Relaxed structures: In3Hf on amorphous HfO2

The learned potential PET-MAD made the oxide and the electrode by melting and quenching. DFT then relaxed the atoms toward forces of 0.1 eV/Å.

A periodic stack of oxide and electrode (Hf54In36O84), relaxed in r2SCAN:
174
Lattice="10.5 0 0 0 10.5 0 0 0 26.46" pbc="T T T"
O 9.827 0.271 0.086
O 6.975 0.735 0.098
O 4.228 3.612 0.106
Hf 2.697 7.582 0.088
Hf 3.056 1.89 0.234
O 8.528 3.421 0.531
Hf 6.473 2.838 0.661
O 9.845 5.668 0.798
O 4.259 6.443 0.831
Hf 5.415 10.201 0.867
Hf 6.236 6.459 1.04
O 1.875 5.889 1.147
O 1.17 8.452 1.065
O 6.69 8.57 1.126
O 3.847 8.955 1.255
Hf 0.056 3.758 1.448
O 9.284 8.423 1.399
O 2.003 0.664 1.504
O 4.812 1.632 1.572
O 2.095 3.208 1.763
Hf 0.117 10.139 1.806
Hf 3.512 4.797 1.916
O 5.667 4.609 2.167
Hf 0.222 6.915 2.151
O 10.291 1.947 2.395
O 7.601 6.332 2.454
O 7.074 2.409 2.65
O 8.707 10.326 2.817
O 5.699 10.187 2.903
Hf 7.726 8.493 2.972
O 0.336 5.022 3.185
Hf 3.928 8.935 3.324
Hf 1.995 1.632 3.388
O 2.292 7.681 3.351
O 5.473 7.686 3.592
Hf 5.39 1.665 3.659
Hf 7.096 4.665 3.739
O 0.942 10.265 3.748
Hf 8.716 1.619 3.8
O 3.64 2.798 3.784
O 3.432 5.346 3.781
O 9.495 7.603 3.813
O 3.594 0.347 4.237
O 8.787 3.646 4.234
O 0.919 2.418 4.801
O 5.779 3.598 4.78
O 6.936 1.097 4.91
O 7.395 8.762 4.974
Hf 0.187 4.246 5.117
O 7.192 6.127 5.064
Hf 2.58 6.778 5.135
O 9.406 0.669 5.442
Hf 3.929 4.017 5.511
O 3.806 8.505 5.456
Hf 0.43 9.68 5.644
Hf 5.755 7.523 5.725
O 0.864 7.713 5.704
O 1.986 4.896 5.77
Hf 8.944 7.17 5.796
O 4.436 6.015 5.991
O 9.686 5.471 6.262
Hf 7.729 10.329 6.302
Hf 3.795 0.03 6.463
O 3.877 2.11 6.49
O 9.331 8.999 6.675
O 5.717 9.818 6.819
O 1.798 10.211 6.957
O 7.282 7.422 7.193
In 0.261 2.873 8.321
Hf 3.878 2.198 8.597
In 5.356 4.799 8.635
In 8.287 1.259 8.901
Hf 5.641 10.176 8.939
Hf 2.094 10.306 9.046
Hf 7.016 7.284 9.123
In 3.862 7.79 9.145
In 2.576 4.765 9.704
In 9.329 5.15 9.736
In 9.457 9.235 9.656
In 1.207 7.433 10.257
In 6.188 2.314 10.619
In 1.77 2.148 10.954
In 6.374 5.182 11.435
In 4.144 0.536 11.461
In 9.335 2.402 11.48
In 5.598 8.445 11.531
Hf 8.892 7.228 11.71
In 0.543 10.088 12.026
Hf 7.749 10.291 11.951
Hf 0.82 4.884 12.059
In 3.556 6.486 12.091
Hf 3.994 3.587 12.679
Hf 6.812 2.217 13.567
In 8.485 4.81 13.6
In 0.922 7.591 13.576
Hf 5.955 6.81 14.001
In 1.348 2.839 14.299
In 3.833 1.184 14.409
In 8.711 8.237 14.448
In 9.428 0.799 14.462
In 6.236 9.839 14.646
In 3.462 8.701 14.762
Hf 2.989 5.703 14.863
Hf 5.588 4.166 15.332
In 0.12 5.265 15.664
In 8.296 2.979 16.206
In 7.868 5.944 16.467
In 0.175 9.445 16.538
In 5.715 1.507 16.771
In 3.094 3.254 16.782
In 4.848 6.642 17
In 0.318 2.02 17.123
In 2.812 0.124 17.165
In 1.803 7.223 17.249
In 7.952 8.776 17.3
In 5.249 9.289 18.015
O 6.713 4.476 19.228
O 1.365 6.691 19.249
O 2.643 0.481 19.708
Hf 8.036 5.871 19.716
O 7.476 7.688 19.953
Hf 1.376 1.964 20.097
O 5.502 9.825 20.249
O 2.022 3.866 20.346
O 10.145 1.63 20.812
O 4.586 2.413 20.754
Hf 6.194 3.641 20.922
O 9.705 5.338 20.885
Hf 1.257 5.857 20.92
Hf 4.068 0.429 21.084
Hf 6.991 8.963 21.383
O 7.267 5.342 21.522
O 9.013 9.701 21.558
O 7.833 2.848 21.683
O 3.15 5.9 21.881
O 2.362 1.697 22.041
Hf 3.121 3.603 22.117
Hf 8.847 1.135 22.232
O 3.082 9.335 22.223
O 0.965 7.422 22.337
O 6.883 0.391 22.356
O 5.491 8.031 22.533
O 5.092 4.085 22.61
Hf 8.845 4.501 22.594
O 1.146 4.363 22.66
O 8.16 7.71 22.773
Hf 10.045 8.637 22.985
Hf 3.41 7.471 23.093
O 4.515 0.781 23.198
O 9.569 2.681 23.543
O 0.467 10.493 23.507
Hf 2.762 0.054 23.869
O 7.356 5.123 23.994
Hf 6.676 7.209 23.993
O 3.136 3.762 24.22
O 8.471 0.468 24.344
Hf 6.255 0.652 24.321
O 9.838 5.319 24.275
O 4.848 6.362 24.402
Hf 5.107 4.32 24.621
Hf 1.307 4.737 24.556
O 2.217 6.449 24.824
O 3.006 8.788 24.814
Hf 10.304 1.395 24.927
O 9.657 8.421 24.912
O 6.533 9.144 24.937
O 6.222 2.599 24.963
O 1.847 1.318 25.188
O 4.313 0.548 25.726
Hf 8.529 5.134 25.788
O 7.606 6.977 25.928
O 0.547 3.358 25.953
Hf 8.369 9.253 26.071
O 6.487 4.796 26.294

A periodic stack of oxide and electrode (Hf54In36O84), relaxed in r2SCAN:
174
Lattice="10.5 0 0 0 10.5 0 0 0 26.63" pbc="T T T"
O 4.695 9.776 0.024
Hf 1.207 0.7 0.06
O 5.445 4.072 0.091
O 7.186 9.321 0.209
O 8.583 0.828 0.251
O 0.322 9.365 0.272
O 9.165 7.576 0.422
Hf 4.742 5.994 0.621
O 2.896 7.754 0.577
Hf 7.799 4.061 0.779
O 6.986 5.864 0.932
Hf 0.756 7.565 1.071
O 5.182 1.575 1.213
Hf 3.765 3.164 1.165
Hf 7.409 7.792 1.459
O 2.368 10.34 1.62
O 1.77 3.642 1.695
O 5.371 7.666 1.693
O 0.284 1.114 1.875
Hf 3.983 9.164 1.912
O 9.505 3.587 1.964
O 7.147 2.778 2.157
O 4.295 4.989 2.281
O 0.231 6.091 2.424
Hf 8.906 1.575 2.487
O 7.351 0.305 2.946
O 0.434 8.506 2.918
O 8.296 8.291 3.11
O 3.955 2.644 3.176
Hf 1.06 10.321 3.236
Hf 5.797 1.661 3.278
Hf 0.612 4.239 3.285
O 4.716 10.406 3.25
O 3.149 8.375 3.658
O 9.742 0.239 4.118
Hf 4.153 4.47 4.248
O 2.251 5.163 4.246
O 7.081 5.836 4.188
Hf 9.785 7.142 4.176
O 8.555 2.483 4.311
O 0.793 2.601 4.575
O 9.693 5.117 4.59
O 2.34 0.28 4.705
Hf 7.714 9.691 4.728
O 5.952 3.34 4.807
Hf 7.926 4.247 5.087
Hf 2.677 7.16 5.135
O 5.942 8.726 5.077
O 5.951 0.808 5.242
O 4.568 6.14 5.307
Hf 4.219 9.885 5.253
O 0.757 7.43 5.394
O 8.357 7.858 5.544
Hf 6.491 6.883 5.75
Hf 9.588 1.578 5.893
Hf 2.169 1.888 5.902
O 3.585 3.358 5.96
O 8.37 0.14 6.344
O 3.432 8.468 6.357
Hf 5.272 2.268 6.5
O 3.844 0.876 6.705
O 8.68 3.168 6.788
O 7.208 5.241 6.785
O 0.704 1.48 7.062
Hf 7.447 3.807 8.294
In 6.943 0.825 8.695
In 6.271 8.153 8.847
In 4.634 4.484 9.011
In 9.849 6.078 9.202
In 2.071 5.107 10.028
In 9.351 1.128 10.34
In 8.671 8.694 10.498
In 2.433 10.335 10.48
In 6.64 5.768 10.696
In 4.029 7.376 10.896
In 1.089 7.756 10.924
In 5.25 10.224 10.858
In 5.976 2.757 11.007
In 8.878 3.879 10.962
Hf 0.192 10.085 12.455
In 2.142 1.973 12.571
Hf 4.124 4.661 12.604
In 0.939 4.598 12.733
Hf 6.398 7.853 12.712
In 7.572 0.116 12.786
In 9.328 6.703 12.785
Hf 9.514 2.318 13.322
Hf 4.991 1.543 13.505
Hf 7.07 4.529 13.562
In 3.555 9.236 13.554
In 0.879 8.227 14.689
In 5.051 6.584 14.957
In 2.192 5.728 15.066
In 9.204 10.088 15.206
In 7.255 2.043 15.392
In 8.094 7.163 15.438
In 0.973 1.809 15.48
Hf 6.087 9.562 15.5
In 4.157 3.529 15.57
Hf 9.442 4.234 15.673
In 3.674 0.709 16.161
In 3.527 8.387 16.795
In 6.565 4.555 16.874
In 0.978 10.051 17.309
In 1.359 4.023 17.387
Hf 0.964 7.089 17.618
In 9.098 1.674 17.735
Hf 3.845 5.598 17.791
In 6.288 0.584 18.149
In 8.824 5.806 18.113
In 6.141 7.525 18.061
Hf 8.806 8.892 18.141
O 1.268 7.214 19.627
O 1.504 0.436 19.793
O 3.674 5.39 19.821
O 9.263 8.811 20.114
O 4.035 2.169 20.178
Hf 1.628 5.257 20.249
Hf 0.815 9.178 20.418
O 6.337 3.934 20.706
O 1.393 3.29 20.81
Hf 5.412 5.783 20.767
O 10.137 5.103 20.958
Hf 2.427 1.58 21.093
Hf 5.794 1.918 21.075
O 5.318 7.766 21.33
O 8.001 1.825 21.384
Hf 9.223 6.987 21.46
O 6.245 10.42 21.494
O 7.356 5.987 21.709
O 2.498 9.54 21.815
O 0.437 7.846 22.026
Hf 4.573 9.433 22.042
O 10.325 10.284 22.121
Hf 7.814 3.965 22.248
O 2.129 5.372 22.232
Hf 8.27 10.441 22.179
O 4.109 1.041 22.463
O 7.934 8.339 22.46
Hf 0.605 3.952 22.693
O 4.802 5.755 22.745
O 6.343 2.791 22.946
O 1.731 2.149 23.056
O 9.572 5.708 23.215
O 9.371 3.028 23.353
Hf 6.455 7.098 23.411
Hf 0.99 9.207 23.526
O 5.136 8.809 23.822
Hf 3.113 5.611 24.007
O 7.111 5.016 24.073
O 2.406 7.603 24.131
O 8.092 0.246 24.193
O 3.907 3.646 24.204
Hf 3.312 1.68 24.282
O 1.392 4.455 24.478
O 10.123 8.186 24.546
Hf 5.841 3.556 24.712
O 2.537 10.209 24.804
O -0.001 0.265 24.925
O 5.244 1.48 24.992
Hf 9.166 1.909 25.045
O 7.649 7.497 24.966
Hf 9.286 6.317 25.081
O 4.716 6.664 25.253
Hf 3.74 8.548 25.36
O 7.379 2.67 25.843
Hf 9.018 9.371 25.806
O 0.254 2.434 26.124
O 9.277 4.524 26.069
O 0.63 6.257 26.192
O 2.797 2.024 26.312
Hf 6.292 0.686 26.496
Hf 1.021 4.303 26.488
O 3.043 4.924 26.507

A periodic stack of oxide and electrode (Hf54In36O84), relaxed in r2SCAN:
174
Lattice="10.5 0 0 0 10.5 0 0 0 27.1342" pbc="T T T"
Hf 8.171 4.747 0.113
O 4.565 0.323 0.388
Hf 5.473 6.995 0.386
O 1.852 0.6 0.522
O 1.443 5.572 0.805
O 6.998 0.851 0.921
O 1.297 8.359 0.966
O 6.652 8.667 1.039
O 5.15 3.285 1.37
O 9.585 5.453 1.466
O 6.913 5.833 1.495
O 4.052 8.582 1.514
O 0.093 2.369 1.613
O 2.546 3.403 1.606
O 3.988 6.045 1.55
O 9.386 10.126 1.58
O 8.025 3.408 1.778
Hf 8.537 1.526 2.236
Hf 5.517 10.156 2.163
Hf 0.657 4.344 2.257
Hf 2.28 1.414 2.391
Hf 0.176 8.74 2.661
O 4.041 0.843 2.835
Hf 4.163 4.277 2.763
Hf 8.195 5.56 3.067
O 1.422 10.252 3.126
Hf 3.589 7.425 3.178
O 9.136 7.383 3.221
O 7.045 0.479 3.398
O 1.551 7.394 3.487
O 2.137 4.897 3.645
O 9.739 4.346 3.822
O 4.896 5.919 3.86
O 4.96 8.937 3.852
O 9.276 1.531 4.114
O 1.688 2.043 4.306
O 4.315 3.26 4.416
O 10.174 9.287 4.651
O 7.507 6.21 4.87
Hf 1.056 0.198 5.151
Hf 7.652 0.561 5.316
Hf 1.649 6.124 5.303
O 3.345 7.47 5.258
Hf 8.89 7.709 5.261
Hf 9.787 2.994 5.49
Hf 2.825 3.249 5.721
Hf 4.556 9.361 5.767
Hf 5.121 6.037 5.891
O 7.776 9.204 5.865
O 2.742 10.121 5.933
O 5.734 0.613 5.973
O 0.914 4.158 5.981
O 10.477 6.851 6.026
O 7.847 2.546 6.063
O 3.274 5.183 6.24
O 0.083 1.408 6.391
O 5.905 4.49 6.801
O 5.375 7.833 6.805
O 3.893 2.418 7.097
Hf 5.859 2.56 7.095
In 7.785 0.722 8.943
In 6.295 7.929 9.027
In 0.349 0.742 9.137
In 0.171 8.179 9.443
In 5.452 2.536 10.2
In 5.457 5.483 10.399
In 5.467 10.123 10.608
In 2.54 2.083 10.724
In 2.394 9.729 11.004
In 1.883 6.44 11.07
In 8.315 7.363 11.108
In 9.186 1.674 11.594
In 8.437 4.383 11.873
In 0.836 3.964 12.19
Hf 4.405 7.602 12.166
In 9.902 9.502 12.27
Hf 4.086 3.93 12.442
In 6.911 9.285 13.076
Hf 4.219 0.441 13.193
Hf 6.687 6.147 13.331
Hf 1.217 1.228 13.432
In 6.476 2.583 13.53
Hf 2.004 8.643 13.645
Hf 2.565 5.828 13.94
In 9.999 6.583 13.961
In 8.88 1.668 14.836
Hf 4.766 8.127 15.101
In 3.379 2.723 15.156
In 0.555 3.614 15.337
In 8.067 4.53 15.524
In 5.108 5.006 15.518
In 10.35 9.7 15.488
In 7.733 7.889 15.844
In 2.885 10.441 15.868
In 5.869 0.38 16.028
In 1.849 7.451 16.428
In 8.392 0.257 17.453
In 0.145 5.47 17.582
In 2.799 4.002 17.834
In 4.429 6.529 17.829
In 1.023 0.803 17.944
In 6.173 3.397 17.876
In 9.281 2.997 18.127
In 7.74 6.102 18.232
Hf 10.003 8.346 18.212
Hf 4.158 1.284 18.516
Hf 6.243 8.888 18.453
Hf 3.111 9.075 18.559
O 10.419 8.294 20.155
O 4.024 1.386 20.547
O 6.734 8.886 20.523
O 2.763 9.319 20.554
O 0.793 1.699 20.738
Hf 0.879 10.065 20.883
O 9.326 0.129 21.061
O 3.773 3.913 21.148
O 9.824 3.99 21.247
O 8.501 6.346 21.156
O 7.628 2.682 21.339
O 4.683 7.37 21.274
Hf 4.704 9.547 21.332
O 6.202 5.017 21.436
Hf 2.472 2.41 21.604
O 1.685 6.18 21.739
Hf 6.653 7.071 21.716
Hf 9.552 2.117 21.803
Hf 5.567 2.686 21.766
Hf 3.596 5.781 21.79
Hf 10.387 7.04 21.834
O 6.013 0.607 21.996
Hf 8.127 4.573 22.139
Hf 7.787 9.972 22.16
O 1.96 0.617 22.593
O 0.745 8.75 22.595
O 8.642 8.243 22.929
O 6.147 8.751 22.969
O 3.997 2.22 23.095
O 3.773 9.216 23.226
O 8.525 0.896 23.369
O 1.495 3.236 23.36
O 9.873 5.948 23.519
O 6.486 3.339 23.587
O 9.145 3.333 23.603
O 4.263 5.446 23.591
O 7.116 6.055 23.594
Hf 1.949 9.601 23.951
Hf 2.724 2.01 24.628
Hf 0.189 4.37 24.658
Hf 5.753 4.919 24.735
Hf 5.325 9.614 24.678
Hf 8.391 7.238 24.78
Hf 7.949 2.12 24.865
O 1.024 0.748 25.033
O 3.457 0.122 25.236
O 6.245 0.934 25.262
O 7.227 8.874 25.355
O 1.696 5.613 25.459
O 1.829 8.404 25.625
O 4.049 2.989 25.867
O 9.554 5.765 25.942
O 1.517 3.125 26.034
O 9.484 3.245 26.082
O 6.991 6.2 26.097
O 4.645 8.37 26.108
O 8.944 0.804 26.217
O 6.855 3.484 26.16
O 4.553 5.548 26.296
O 9.465 8.225 26.397
Hf 0.27 1.588 26.709
Hf 0.678 7.041 26.668
Hf 2.871 4.59 26.842
Hf 5.506 2.03 27.026
Hf 2.997 9.462 27.077
Hf 8.1 9.626 27.081
